Relaxed point defects in MgAl2Ga2ZnTe2Se6 (P2)

Each is one defect in a periodic cell, named by the atoms that it adds and removes. Nearby atoms may have rearranged, and its site needn't be the most stable one. Unless it was free, the lattice is the bulk crystal's, which may come from another functional.

Zn in place of one Se atom (Al8Ga8Mg4Se23Te8Zn5, charge -3, atomic moments summing to 0.4 μB), relaxed in r2SCAN+rVV10:
56
Lattice="0.1695 0 11.544 0.0848 10.963 5.772 -11.431 0 5.7425" pbc="T T T"
Se -1.462 1.313 4.316
Se -4.321 3.788 4.377
Te -1.557 6.689 4.462
Ga -5.741 5.298 5.699
Al -2.858 2.562 5.817
Ga -0.008 5.14 5.767
Te -4.104 6.825 7.067
Se -10.046 1.633 7.242
Se -7.051 3.845 7.177
Se -4.153 1.233 7.329
Se -1.323 3.724 7.252
Se -1.474 9.527 7.304
Al -8.705 0.027 8.407
Zn -8.571 5.235 8.544
Ga 0.096 8.212 8.623
Ga -5.67 8.261 8.562
Zn -2.765 5.213 8.655
Al -2.814 10.949 8.688
Se -7.151 1.273 9.833
Se -1.286 1.502 10.004
Se -10.003 3.795 10.043
Se -4.218 9.555 10.043
Se -4.258 3.795 10.057
Te -7.2 6.843 10.134
Te -1.424 6.856 10.231
Zn -9.391 9.657 10.416
Mg -5.469 0.023 11.415
Al -8.445 2.588 11.399
Al -2.691 2.681 11.519
Ga -5.55 5.318 11.511
Mg 0.127 0.004 11.553
Mg -5.796 10.931 11.594
Se -7.804 9.576 12.451
Se -6.97 3.838 12.827
Te -9.847 6.751 12.783
Te -4.002 6.831 12.863
Se -9.71 1.383 13.003
Se -1.196 3.848 12.952
Se -4.051 1.457 13.069
Se -1.105 9.481 13.325
Ga -5.529 8.786 14.223
Zn -2.726 5.176 14.393
Zn -8.362 5.26 14.393
Al -8.271 0.045 14.505
Al -2.562 10.909 14.536
Se -6.848 1.648 15.734
Se -9.818 9.562 15.7
Se -9.89 3.874 15.794
Te -6.981 6.913 15.836
Se -3.701 9.524 16.044
Al -8.378 2.69 17.229
Ga -11.203 5.309 17.312
Mg -11.24 10.887 17.401
Te -9.744 6.927 18.676
Se -6.903 9.617 18.703
Ga -10.937 8.353 20.786

Zn in place of one Te atom (Al8Ga8Mg4Se24Te7Zn5, charge +2), relaxed in r2SCAN+rVV10:
56
Lattice="0.1695 0 11.544 0.0848 10.963 5.772 -11.431 0 5.7425" pbc="T T T"
Se -1.499 1.476 4.195
Se -4.358 3.887 4.309
Ga 0.056 5.307 5.714
Mg -0.054 0.156 5.83
Al -8.574 2.551 5.801
Al -2.852 2.684 5.76
Ga -5.655 5.263 5.824
Te -4.019 6.874 7.017
Se -7.019 3.766 7.178
Se -1.309 3.892 7.168
Se -9.963 1.339 7.3
Se -4.153 1.4 7.316
Se -1.438 9.491 7.318
Ga -5.589 8.181 8.626
Al -8.512 0.013 8.682
Zn -2.797 5.224 8.671
Ga 0.093 8.216 8.682
Al -2.791 10.95 8.674
Zn -8.198 4.854 8.947
Se -7.126 1.423 10.03
Se -1.386 1.381 10.016
Se -4.134 9.499 10.042
Se -10.008 3.758 10.111
Se -4.272 3.848 10.132
Te -7.209 6.86 10.194
Te -1.447 6.888 10.342
Ga -0.152 4.904 11.229
Mg -5.576 0.027 11.509
Al -2.785 2.571 11.542
Al -8.491 2.62 11.6
Ga -5.616 5.275 11.592
Mg -5.6 10.95 11.585
Te -9.79 6.879 12.832
Te -4.099 6.889 12.932
Se -6.975 3.841 13.012
Se -1.236 3.758 12.982
Se -1.322 9.516 12.996
Se -9.838 1.395 13.118
Se -4.131 1.393 13.116
Se -7.132 9.507 13.099
Zn -8.481 5.245 14.375
Zn -2.669 5.283 14.445
Al -2.653 10.914 14.401
Al -8.438 0.022 14.5
Ga -5.618 8.286 14.532
Te -1.016 6.904 15.642
Se -6.992 1.422 15.792
Se -9.866 3.781 15.847
Se -4.009 9.516 15.841
Se -9.867 9.594 15.873
Te -7.219 6.811 16.114
Mg 0.217 10.881 17.272
Zn -9.017 8.137 17.894
Se -7.008 9.545 18.83
Ga -10.791 8.228 19.679
Se -9.674 9.492 21.518

Zn in place of one Te atom (Al8Ga8Mg4Se24Te7Zn5, charge -2), relaxed in r2SCAN+rVV10:
56
Lattice="0.1695 0 11.544 0.0848 10.963 5.772 -11.431 0 5.7425" pbc="T T T"
Al -2.859 0.019 2.856
Se -1.448 1.443 4.184
Se -4.296 3.883 4.272
Al -8.528 2.656 5.706
Al -2.806 2.681 5.717
Mg 0.002 0.03 5.783
Ga -5.702 5.22 5.762
Te -4.097 6.859 6.988
Se -1.282 3.868 7.124
Se -6.935 3.698 7.168
Se -1.438 9.564 7.234
Se -9.885 1.438 7.283
Se -4.155 1.448 7.271
Zn -8.408 5.341 8.435
Al -2.803 0.006 8.637
Zn -2.783 5.232 8.592
Ga -5.613 8.204 8.657
Ga 0.022 8.21 8.651
Se -7.133 1.37 10.012
Se -1.415 1.427 9.983
Se -4.105 9.555 10.019
Se -9.905 3.869 10.057
Se -4.285 3.858 10.088
Se -9.868 9.633 10.084
Te -7.125 6.834 10.248
Te -1.495 6.807 10.185
Ga -11.319 5.296 11.418
Mg 0.143 0.098 11.539
Al -8.479 2.67 11.519
Al -2.734 2.705 11.518
Ga -5.564 5.3 11.587
Mg -5.603 10.96 11.566
Se -1.214 3.88 12.884
Te -9.786 6.848 12.853
Se -9.792 1.355 13.022
Se -4.086 1.425 13.045
Se -6.958 3.841 12.973
Te -4.038 6.882 12.964
Se -1.421 9.584 13.024
Se -7.116 9.516 13.084
Zn -8.503 5.158 14.43
Zn -2.547 5.253 14.43
Al -8.483 10.95 14.434
Ga -5.652 8.208 14.533
Se -6.967 1.398 15.754
Se -9.925 3.703 15.795
Te -1.086 6.925 15.778
Se -9.868 9.523 15.786
Se -4.08 9.557 15.827
Te -7.252 6.799 16.112
Ga -11.051 5.43 17.33
Mg -5.561 10.961 17.362
Zn -9.541 6.732 18.652
Se -7.034 9.471 18.844
Ga -10.865 8.355 19.78
Al -8.334 10.952 20.237

Zn in place of one Te atom (Al8Ga8Mg4Se24Te7Zn5, charge +1, atomic moments summing to 0.6 μB), relaxed in r2SCAN+rVV10:
56
Lattice="0.1695 0 11.544 0.0848 10.963 5.772 -11.431 0 5.7425" pbc="T T T"
Se -1.491 1.449 4.195
Se -4.358 3.875 4.308
Al -8.596 2.579 5.734
Al -2.848 2.668 5.746
Ga 0.057 5.305 5.715
Mg -0.046 0.116 5.819
Ga -5.658 5.251 5.821
Te -4.021 6.847 7.029
Se -7.033 3.753 7.165
Se -1.312 3.877 7.15
Se -9.939 1.338 7.286
Se -4.158 1.387 7.301
Se -1.444 9.502 7.286
Ga -5.6 8.196 8.602
Al -2.789 10.955 8.647
Zn -2.732 5.223 8.708
Ga 0.028 8.184 8.683
Zn -8.238 4.882 8.891
Se -7.137 1.396 10.019
Se -1.375 1.398 9.996
Se -9.839 9.514 9.992
Se -4.148 9.514 10.018
Se -10.022 3.763 10.08
Se -4.275 3.847 10.112
Te -7.218 6.862 10.17
Te -1.418 6.838 10.333
Mg -5.577 0.036 11.531
Al -2.708 2.67 11.533
Al -8.502 2.618 11.567
Ga -5.623 5.27 11.566
Mg -5.616 10.941 11.573
Te -9.794 6.847 12.861
Te -4.112 6.876 12.933
Se -6.992 3.833 12.979
Se -1.211 3.849 12.974
Se -1.343 9.516 13.009
Se -9.847 1.401 13.099
Se -4.079 1.426 13.073
Se -7.14 9.488 13.09
Zn -8.546 5.139 14.418
Zn -2.644 5.237 14.419
Al -8.445 10.946 14.45
Al -2.663 10.923 14.422
Al -8.438 0.012 14.466
Ga -5.633 8.268 14.532
Te -1.048 6.91 15.675
Se -6.992 1.403 15.768
Se -4.031 9.515 15.844
Se -9.958 3.778 15.889
Se -9.881 9.543 15.861
Te -7.236 6.779 16.1
Mg 0.214 10.916 17.273
Ga -11.095 5.365 17.438
Zn -9.142 7.953 17.886
Se -7.047 9.505 18.788
Ga -10.832 8.245 19.73

Zn in place of one Ga atom (Al8Ga7Mg4Se24Te8Zn5, charge -1), loosely relaxed in r2SCAN+rVV10:
56
Lattice="0.1695 0 11.544 0.0848 10.963 5.772 -11.431 0 5.7425" pbc="T T T"
Al -2.837 0.003 2.879
Se -1.442 1.423 4.223
Se -4.34 3.83 4.314
Te -1.487 6.85 4.447
Al -8.536 2.657 5.737
Mg -5.68 0.028 5.763
Mg 0.043 0.016 5.805
Al -2.811 2.66 5.752
Ga -5.666 5.276 5.763
Ga 0.05 5.271 5.756
Te -4.075 6.879 7.063
Se -7.03 3.841 7.184
Se -1.288 3.816 7.202
Se -9.892 1.423 7.28
Se -4.167 1.436 7.294
Se -1.396 9.54 7.282
Al -8.511 0.001 8.636
Zn -8.536 5.245 8.612
Zn -2.745 5.235 8.639
Ga -5.637 8.23 8.649
Se -7.105 1.408 9.991
Se -1.363 1.399 9.998
Se -4.108 9.541 10.027
Se -9.833 9.551 10.04
Se -9.986 3.831 10.09
Se -4.242 3.839 10.088
Te -7.178 6.846 10.219
Te -1.401 6.841 10.228
Mg -5.598 0.008 11.536
Al -8.469 2.653 11.521
Al -2.71 2.654 11.516
Ga -5.579 5.279 11.539
Te -9.762 6.846 12.822
Te -3.981 6.864 12.835
Se -9.804 1.397 13.049
Se -6.952 3.843 12.954
Se -1.215 3.84 12.958
Se -7.079 9.523 13.04
Se -1.359 9.537 13.028
Se -4.061 1.409 13.056
Zn -8.428 5.235 14.419
Ga -11.299 8.235 14.403
Ga -5.527 8.235 14.416
Al -2.662 10.958 14.38
Zn -2.65 5.245 14.455
Se -6.998 1.43 15.751
Se -9.905 3.814 15.842
Se -9.791 9.556 15.787
Se -4.017 9.554 15.791
Te -7.082 6.868 15.987
Mg -11.236 0.016 17.265
Ga -11.225 5.268 17.308
Te -9.676 6.85 18.598
Se -6.999 9.531 18.823
Zn -11.213 8.28 20.169
Al -8.35 10.953 20.225

Zn in place of one Al atom (Al7Ga8Mg4Se24Te8Zn5, charge -1), relaxed in r2SCAN+rVV10:
56
Lattice="0.1695 0 11.544 0.0848 10.963 5.772 -11.431 0 5.7425" pbc="T T T"
Se -1.438 1.407 4.231
Se -4.323 3.832 4.314
Te -1.485 6.846 4.456
Al -8.601 2.635 5.736
Mg -11.42 0.052 5.768
Al -2.799 2.652 5.752
Ga -5.689 5.263 5.753
Te -4.087 6.851 7.063
Se -7.055 3.826 7.157
Se -1.289 3.831 7.197
Se -4.144 1.406 7.286
Se -9.94 1.454 7.259
Se -1.407 9.524 7.276
Zn -8.512 5.205 8.633
Ga -5.621 8.24 8.648
Al -2.746 10.961 8.641
Zn -8.516 0.012 8.654
Zn -2.756 5.226 8.652
Se -1.356 1.412 9.997
Se -7.064 1.457 10.006
Se -4.103 9.551 10.026
Se -9.986 3.826 10.1
Se -4.243 3.83 10.088
Te -7.169 6.839 10.202
Te -1.413 6.848 10.213
Mg -11.336 0 11.505
Mg -5.616 0.048 11.517
Al -8.424 2.638 11.513
Al -2.714 2.658 11.523
Ga -11.328 5.265 11.532
Ga -5.584 5.265 11.542
Ga 0.167 5.267 11.536
Mg -5.624 10.961 11.554
Te -9.769 6.891 12.82
Te -3.994 6.855 12.844
Se -9.811 1.411 13.045
Se -1.203 3.836 12.966
Se -6.959 3.868 12.981
Se -7.079 9.494 13.005
Se -4.056 1.413 13.063
Se -1.329 9.529 13.057
Al -8.43 0.001 14.409
Zn -2.666 5.232 14.417
Zn -8.432 5.277 14.406
Ga -11.283 8.281 14.44
Ga -5.561 8.275 14.374
Al -2.676 10.96 14.432
Se -7.03 1.407 15.758
Se -9.913 3.862 15.821
Se -9.79 9.503 15.834
Se -4.029 9.542 15.801
Te -7.072 6.873 15.982
Te -9.675 6.847 18.601
Se -6.991 9.527 18.817
Ga -11.216 8.243 20.173
Se -9.7 9.543 21.56

Ga in place of one Se atom (Al8Ga9Mg4Se23Te8Zn4, charge +1), loosely relaxed in r2SCAN+rVV10:
56
Lattice="0.1695 0 11.544 0.0848 10.963 5.772 -11.431 0 5.7425" pbc="T T T"
Se -1.457 1.333 4.253
Se -4.244 3.852 4.255
Te -1.455 6.864 4.395
Al -2.79 2.654 5.731
Mg -5.709 0.011 5.771
Ga -5.359 5.31 5.827
Ga 0 5.287 5.887
Al -8.66 2.72 5.992
Te -3.839 7.072 6.963
Se -4.187 1.441 7.267
Se -1.359 3.847 7.264
Ga -7 4.331 7.331
Se -1.336 9.528 7.306
Se -10.007 1.348 7.377
Ga -5.573 8.284 8.45
Al -2.77 0.024 8.637
Zn -2.774 5.33 8.649
Zn -9.243 5.106 8.713
Al -2.763 10.915 8.65
Te -7.026 6.254 9.577
Se -7.129 1.516 9.896
Se -1.296 1.377 9.969
Se -9.764 9.493 10.044
Se -4.181 9.506 10.012
Se -4.136 3.798 10.097
Se -10.261 3.649 10.233
Te -1.387 6.92 10.21
Mg -5.6 0.109 11.474
Al -8.494 2.627 11.536
Al -2.618 2.609 11.528
Ga -5.561 5.142 11.524
Ga 0.12 5.283 11.493
Mg -11.319 10.934 11.486
Te -4.062 6.872 12.744
Te -9.679 6.816 12.796
Se -4.019 1.401 13.047
Se -6.973 3.805 12.954
Se -1.154 3.849 12.971
Se -7.116 9.491 13.019
Se -9.813 1.398 13.096
Se -1.337 9.522 13.052
Zn -2.655 5.262 14.342
Ga -11.202 8.245 14.396
Ga -5.564 8.233 14.408
Al -8.433 10.93 14.421
Al -8.388 0.08 14.511
Zn -8.388 5.231 14.478
Se -4.05 9.57 15.77
Se -7.067 1.54 15.944
Se -9.889 3.839 15.915
Se -9.704 9.493 15.855
Te -6.971 6.797 16.041
Mg -11.244 10.954 17.307
Te -9.689 6.88 18.534
Se -7.012 9.638 18.804
Ga -11.18 8.31 20.176

Ga in place of one Se atom (Al8Ga9Mg4Se23Te8Zn4, charge +3), relaxed in r2SCAN+rVV10:
56
Lattice="0.1695 0 11.544 0.0848 10.963 5.772 -11.431 0 5.7425" pbc="T T T"
Al -2.851 0.004 2.864
Se -1.427 1.393 4.208
Se -4.33 3.779 4.274
Te -1.502 6.867 4.443
Al -2.759 2.668 5.7
Ga -5.44 5.309 5.73
Mg 0.064 0.013 5.77
Ga 0.03 5.294 5.832
Te -3.994 6.922 7.064
Se -4.187 1.39 7.225
Se -1.308 3.818 7.218
Se -9.941 1.46 7.271
Se -1.426 9.498 7.3
Ga -5.841 3.353 8.074
Zn -2.621 5.333 8.64
Ga -5.626 8.297 8.564
Zn -8.906 5.583 9.021
Se -7.096 1.531 9.848
Se -1.378 1.42 9.968
Se -4.117 9.533 9.998
Se -10.111 3.823 10.081
Se -4.205 3.972 10.078
Te -7.122 6.945 10.215
Te -1.385 6.919 10.278
Mg -5.604 0.084 11.499
Al -2.724 2.609 11.522
Al -8.487 2.733 11.47
Mg -5.666 10.872 11.498
Ga 0.127 5.256 11.575
Ga -5.612 5.353 11.588
Te -9.761 6.881 12.813
Se -6.944 3.839 12.916
Te -3.991 6.905 12.857
Se -9.782 1.418 12.977
Se -1.237 3.817 12.96
Se -1.377 9.542 13.033
Se -4.093 1.435 13.065
Se -7.105 9.459 13.066
Zn -8.416 5.232 14.35
Zn -2.66 5.249 14.403
Ga -11.267 8.27 14.424
Ga 0.183 8.275 14.41
Al -8.435 10.944 14.352
Ga -5.566 8.187 14.489
Al -2.697 10.928 14.468
Se -7.001 1.404 15.688
Se -10.023 3.878 15.727
Se -4.059 9.539 15.836
Se -9.73 9.565 15.803
Te -7.098 6.718 16.07
Al -8.803 2.263 16.868
Mg 0.159 10.933 17.314
Te -9.676 6.871 18.564
Se -7.014 9.509 18.692
Al -8.34 10.924 20.073
Se -9.703 9.581 21.52

Ga in place of one Se atom (Al8Ga9Mg4Se23Te8Zn4, charge -3), relaxed in r2SCAN+rVV10:
56
Lattice="0.1695 0 11.544 0.0848 10.963 5.772 -11.431 0 5.7425" pbc="T T T"
Se -1.438 1.369 4.249
Se -4.335 3.835 4.342
Al -2.807 2.641 5.747
Ga 0.026 5.301 5.729
Mg -5.722 0.038 5.775
Al -8.525 2.66 5.79
Ga -5.697 5.275 5.771
Mg 0.083 0.01 5.85
Se -1.277 3.813 7.164
Te -4.194 6.818 7.206
Se -4.096 1.351 7.281
Se -7.088 3.944 7.253
Se -9.893 1.473 7.368
Se -1.469 9.456 7.366
Zn -8.603 5.463 8.631
Ga -5.86 8.348 8.577
Al -8.511 0.041 8.688
Zn -2.778 5.09 8.668
Ga 0.068 8.182 8.737
Al -2.791 10.911 8.718
Se -7.13 1.508 9.971
Se -4.221 9.517 10.023
Se -1.126 1.137 10.087
Se -3.977 3.533 10.073
Se -9.978 3.928 10.059
Ga -9.594 9.486 10.134
Te -1.483 6.759 10.246
Te -7.756 7.497 10.157
Ga -5.819 5.337 10.926
Mg -5.443 0.233 11.416
Al -2.471 2.515 11.513
Al -8.48 2.748 11.542
Mg -11.144 10.712 11.722
Te -4.132 6.78 12.756
Se -6.965 3.925 12.891
Te -9.821 6.796 12.917
Se -9.81 1.453 13.019
Se -1.138 3.808 13.017
Se -1.33 9.46 13.003
Se -3.942 1.44 13.088
Se -7.066 9.561 13.125
Zn -2.734 5.254 14.341
Al -8.358 0.021 14.384
Zn -8.411 5.139 14.424
Ga -5.472 8.2 14.412
Al -2.561 10.91 14.407
Se -6.925 1.548 15.789
Se -9.811 9.556 15.788
Se -3.978 9.572 15.8
Se -9.907 3.747 15.857
Te -1.365 6.82 15.912
Te -7.089 6.855 15.974
Ga -11.26 5.198 17.272
Te -9.769 6.873 18.459
Se -6.881 9.753 18.579
Ga -11.057 8.384 20.265

Ga in place of one Se atom (Al8Ga9Mg4Se23Te8Zn4, charge +2, atomic moments summing to 0.6 μB), relaxed in r2SCAN+rVV10:
56
Lattice="0.1695 0 11.544 0.0848 10.963 5.772 -11.431 0 5.7425" pbc="T T T"
Al -2.836 0.011 2.862
Se -1.424 1.398 4.218
Se -4.286 3.826 4.227
Te -1.497 6.881 4.438
Al -2.78 2.71 5.674
Mg 0.068 0.016 5.769
Ga 0.023 5.294 5.827
Ga -5.628 5.1 5.852
Te -4.052 6.893 6.994
Se -4.21 1.462 7.229
Se -1.315 3.833 7.215
Se -9.903 1.469 7.273
Se -1.416 9.514 7.285
Ga -6.059 3.425 8.105
Zn -2.684 5.364 8.598
Ga -5.585 8.262 8.563
Al -2.797 0.007 8.662
Zn -8.88 5.56 9.023
Se -7.13 1.419 9.959
Se -1.368 1.426 9.958
Se -4.104 9.546 10
Se -10.094 3.813 10.097
Se -4.203 3.952 10.07
Te -7.104 6.932 10.227
Te -1.383 6.908 10.251
Mg -5.58 0.02 11.527
Al -2.713 2.629 11.509
Al -8.491 2.701 11.507
Mg -5.632 10.909 11.504
Ga -5.59 5.319 11.581
Ga 0.131 5.262 11.565
Te -9.765 6.878 12.805
Te -3.981 6.901 12.83
Se -6.941 3.834 12.926
Se -9.805 1.41 13.021
Se -4.07 1.425 13.043
Se -1.215 3.82 12.954
Se -7.095 9.482 13.035
Se -1.371 9.553 13.031
Zn -8.373 5.277 14.36
Zn -2.65 5.257 14.398
Ga -11.273 8.27 14.406
Ga 0.193 8.281 14.41
Al -8.426 10.921 14.37
Ga -5.568 8.175 14.46
Se -6.981 1.421 15.683
Se -9.988 3.901 15.729
Se -4.047 9.543 15.789
Se -9.747 9.552 15.798
Te -7.066 6.754 16.049
Al -8.761 2.299 16.881
Mg 0.175 10.957 17.313
Te -9.66 6.864 18.564
Se -7.008 9.491 18.732
Al -8.328 10.924 20.094
Se -9.694 9.58 21.535

Ga in place of one Te atom (Al8Ga9Mg4Se24Te7Zn4, charge +1), relaxed in r2SCAN+rVV10:
56
Lattice="0.1695 0 11.544 0.0848 10.963 5.772 -11.431 0 5.7425" pbc="T T T"
Al -2.849 0.018 2.878
Se -1.445 1.46 4.188
Se -4.313 3.896 4.284
Al -2.823 2.675 5.726
Mg -0.032 0.092 5.816
Al -8.586 2.561 5.757
Ga -5.648 5.262 5.784
Te -4.031 6.862 6.999
Se -7.03 3.775 7.148
Se -1.294 3.866 7.146
Se -1.457 9.529 7.247
Se -9.92 1.334 7.343
Se -4.169 1.435 7.286
Zn -2.81 5.184 8.624
Ga -5.575 8.24 8.596
Ga -0.015 8.176 8.631
Al -2.795 0.016 8.669
Zn -8.171 4.882 8.925
Se -7.135 1.366 10.021
Se -1.378 1.431 9.99
Se -4.105 9.534 10.03
Se -9.993 3.78 10.074
Se -4.282 3.842 10.126
Se -9.782 9.604 10.069
Te -1.508 6.803 10.227
Te -7.189 6.886 10.172
Mg 0.128 0.028 11.532
Al -2.671 2.716 11.54
Ga -11.343 5.303 11.472
Mg -5.561 0.069 11.592
Al -8.485 2.614 11.555
Ga -5.604 5.296 11.571
Mg -5.604 10.934 11.588
Se -1.117 3.932 12.911
Te -9.779 6.839 12.869
Te -4.091 6.898 12.945
Se -6.971 3.839 12.962
Se -9.815 1.37 13.072
Se -4.031 1.482 13.089
Se -7.134 9.475 13.111
Se -1.367 9.565 13.059
Al -8.364 0.027 14.448
Zn -8.488 5.148 14.432
Zn -2.589 5.275 14.4
Al -8.456 10.882 14.504
Ga -5.636 8.253 14.563
Te -1.049 6.925 15.733
Se -6.955 1.421 15.793
Se -9.928 3.675 15.799
Se -9.932 9.417 15.906
Se -4.047 9.549 15.854
Te -7.242 6.783 16.133
Ga -11.101 5.318 17.154
Ga -9.817 7.339 17.912
Se -6.99 9.526 18.809
Ga -10.885 8.438 19.918

Ga in place of one Te atom (Al8Ga9Mg4Se24Te7Zn4, charge +3), relaxed in r2SCAN+rVV10:
56
Lattice="0.1695 0 11.544 0.0848 10.963 5.772 -11.431 0 5.7425" pbc="T T T"
Se -1.511 1.484 4.172
Se -4.38 3.88 4.304
Al -2.858 2.687 5.746
Mg -0.042 0.216 5.806
Al -8.568 2.552 5.799
Ga -5.647 5.254 5.844
Te -4.007 6.873 7.008
Se -7.005 3.749 7.178
Se -1.31 3.886 7.164
Se -9.948 1.336 7.309
Se -4.153 1.395 7.302
Se -1.43 9.483 7.317
Ga -5.579 8.157 8.629
Al -8.481 0.023 8.682
Zn -2.795 5.215 8.67
Ga 0.085 8.194 8.681
Al -2.798 10.941 8.662
Zn -8.168 4.823 8.957
Se -7.115 1.438 10.033
Se -1.38 1.381 10.012
Se -9.814 9.502 9.982
Se -4.138 9.491 10.034
Se -10.006 3.755 10.108
Se -4.274 3.844 10.124
Te -7.215 6.855 10.185
Te -1.445 6.881 10.351
Ga -0.173 4.87 11.21
Mg -5.557 0.027 11.476
Al -2.796 2.56 11.537
Ga -11.34 5.29 11.488
Al -8.481 2.634 11.605
Ga -5.617 5.27 11.584
Mg -5.6 10.941 11.575
Te -9.768 6.889 12.835
Te -4.103 6.882 12.933
Se -1.24 3.736 12.98
Se -6.964 3.846 13.021
Se -1.324 9.546 12.956
Se -9.84 1.418 13.123
Se -4.144 1.381 13.108
Se -7.134 9.499 13.093
Zn -8.481 5.239 14.376
Zn -2.694 5.237 14.413
Al -2.664 10.935 14.406
Al -8.429 0.056 14.482
Ga -5.604 8.306 14.523
Te -1.044 6.854 15.661
Se -6.984 1.424 15.787
Se -9.862 3.777 15.842
Se -3.981 9.501 15.839
Se -9.864 9.601 15.884
Te -7.212 6.819 16.117
Mg 0.213 10.901 17.294
Ga -9.017 8.13 17.91
Se -7.011 9.551 18.818
Ga -10.958 8.352 19.843

Ga in place of one Te atom (Al8Ga9Mg4Se24Te7Zn4, charge -3), relaxed in r2SCAN+rVV10:
56
Lattice="0.1695 0 11.544 0.0848 10.963 5.772 -11.431 0 5.7425" pbc="T T T"
Al -2.868 0 2.867
Se -1.465 1.397 4.23
Se -4.342 3.851 4.301
Te -1.449 6.871 4.421
Al -2.831 2.659 5.739
Ga 0.052 5.258 5.745
Mg -5.695 0.013 5.765
Ga -5.721 5.26 5.759
Te -4.106 6.861 7.039
Se -7.025 3.806 7.164
Se -1.318 3.818 7.181
Se -4.173 1.426 7.289
Se -9.881 1.459 7.253
Se -1.418 9.569 7.256
Zn -8.785 5.443 8.327
Al -8.538 0.013 8.614
Zn -2.746 5.261 8.651
Ga -5.653 8.182 8.685
Ga 0.057 8.194 8.651
Se -7.136 1.401 10.006
Se -1.395 1.421 10.002
Se -4.117 9.536 10.028
Se -4.262 3.837 10.085
Se -9.982 3.851 10.099
Se -9.897 9.559 10.051
Te -7.192 6.784 10.211
Te -1.37 6.779 10.224
Al -8.496 2.679 11.53
Al -2.727 2.689 11.542
Ga -5.566 5.304 11.545
Mg 0.106 10.933 11.584
Te -9.778 6.851 12.812
Te -3.908 6.852 12.816
Se -1.238 3.838 12.946
Se -9.806 1.358 13.037
Se -4.102 1.388 13.04
Se -6.967 3.865 12.964
Se -7.084 9.531 13.048
Se -1.362 9.525 13.078
Zn -8.489 5.218 14.444
Zn -2.597 5.213 14.44
Ga -5.523 8.165 14.393
Al -2.671 10.955 14.397
Se -6.997 1.39 15.734
Se -9.837 9.565 15.733
Se -9.907 3.814 15.844
Se -4.058 9.563 15.779
Te -7.145 6.906 16.011
Al -8.356 2.687 17.227
Mg -11.258 0.064 17.266
Mg -5.556 10.947 17.31
Ga -10.888 5.486 17.626
Ga -9.261 7.177 18.304
Se -7.01 9.506 18.851
Ga -10.942 7.985 19.887
Al -8.377 10.922 20.246

Ga in place of one Te atom (Al8Ga9Mg4Se24Te7Zn4, charge +2, atomic moments summing to 0.6 μB), relaxed in r2SCAN+rVV10:
56
Lattice="0.1695 0 11.544 0.0848 10.963 5.772 -11.431 0 5.7425" pbc="T T T"
Al -2.851 0.016 2.875
Se -1.457 1.47 4.186
Se -4.347 3.865 4.296
Al -2.828 2.674 5.739
Mg -0.027 0.15 5.828
Al -8.575 2.552 5.772
Ga -5.647 5.244 5.81
Te -4.023 6.856 7.008
Se -7.018 3.757 7.168
Se -1.292 3.866 7.165
Se -1.457 9.522 7.244
Se -9.923 1.325 7.334
Se -4.161 1.416 7.295
Ga -5.588 8.231 8.587
Ga 0.012 8.207 8.622
Al -2.782 0.016 8.682
Zn -2.776 5.201 8.651
Zn -8.169 4.87 8.936
Se -7.122 1.386 10.034
Se -1.351 1.425 9.993
Se -9.8 9.537 10.016
Se -4.118 9.528 10.013
Se -9.999 3.772 10.079
Se -4.251 3.852 10.121
Te -7.182 6.876 10.173
Te -1.488 6.879 10.271
Al -2.671 2.692 11.536
Ga -11.327 5.283 11.495
Mg -5.565 0.052 11.588
Al -8.479 2.625 11.569
Ga -5.598 5.286 11.566
Mg -5.599 10.932 11.581
Se -1.124 3.915 12.942
Te -9.773 6.855 12.865
Te -4.1 6.893 12.949
Se -6.956 3.838 12.976
Se -1.371 9.567 13.019
Se -9.82 1.407 13.105
Se -4.037 1.474 13.086
Se -7.13 9.475 13.105
Al -8.384 0.006 14.427
Zn -8.475 5.161 14.405
Zn -2.658 5.238 14.404
Al -8.418 10.914 14.489
Ga -5.614 8.286 14.557
Se -6.983 1.395 15.785
Se -9.912 3.737 15.837
Te -1.097 6.873 15.751
Se -9.924 9.479 15.896
Se -4.018 9.54 15.871
Te -7.226 6.78 16.107
Ga -11.212 5.28 17.151
Mg 0.229 10.955 17.291
Ga -9.653 7.491 17.765
Se -7.031 9.486 18.777
Ga -11.022 8.394 19.956

Ga in place of one Mg atom (Al8Ga9Mg3Se24Te8Zn4, charge -1), relaxed in r2SCAN+rVV10:
56
Lattice="0.1695 0 11.544 0.0848 10.963 5.772 -11.431 0 5.7425" pbc="T T T"
Se -1.436 1.418 4.223
Se -4.345 3.841 4.289
Te -1.503 6.845 4.434
Al -2.832 2.646 5.725
Mg 0.076 0.042 5.779
Al -8.555 2.621 5.849
Ga -5.647 5.287 5.755
Ga 0.072 5.285 5.8
Te -4.05 6.878 7.053
Se -4.24 1.384 7.187
Se -1.326 3.832 7.178
Se -6.998 3.878 7.192
Se -1.274 9.64 7.216
Se -9.78 1.6 7.608
Al -2.849 0.021 8.586
Zn -8.515 5.23 8.644
Ga -5.627 8.214 8.627
Al -2.697 10.943 8.606
Zn -2.77 5.223 8.655
Al -8.442 0.045 8.751
Se -1.56 1.532 9.831
Se -9.762 9.3 9.928
Se -4.077 9.517 9.982
Se -7.013 1.422 10.097
Se -9.973 3.849 10.144
Se -4.304 3.871 10.078
Te -7.207 6.895 10.221
Te -1.402 6.851 10.206
Al -2.791 2.657 11.482
Ga 0.145 5.212 11.509
Ga -5.627 5.302 11.524
Mg -5.63 10.895 11.477
Al -8.443 2.649 11.575
Te -4.012 6.873 12.836
Se -1.248 3.803 12.927
Te -9.775 6.853 12.876
Se -6.953 3.864 13.003
Se -1.338 9.548 13.035
Se -9.815 1.381 13.081
Se -4.055 1.41 13.091
Se -7.117 9.533 13.077
Zn -2.668 5.226 14.403
Ga -5.569 8.223 14.418
Ga 0.196 8.207 14.374
Ga -11.302 8.318 14.402
Zn -8.468 5.203 14.458
Se -7.105 1.341 15.802
Se -9.752 9.547 15.842
Se -4.022 9.519 15.772
Se -9.905 3.75 15.886
Te -7.098 6.845 15.999
Ga -11.003 0.333 17.081
Mg -5.437 10.95 17.345
Te -9.709 6.792 18.556
Se -6.968 9.5 18.773
Al -8.362 10.865 20.172
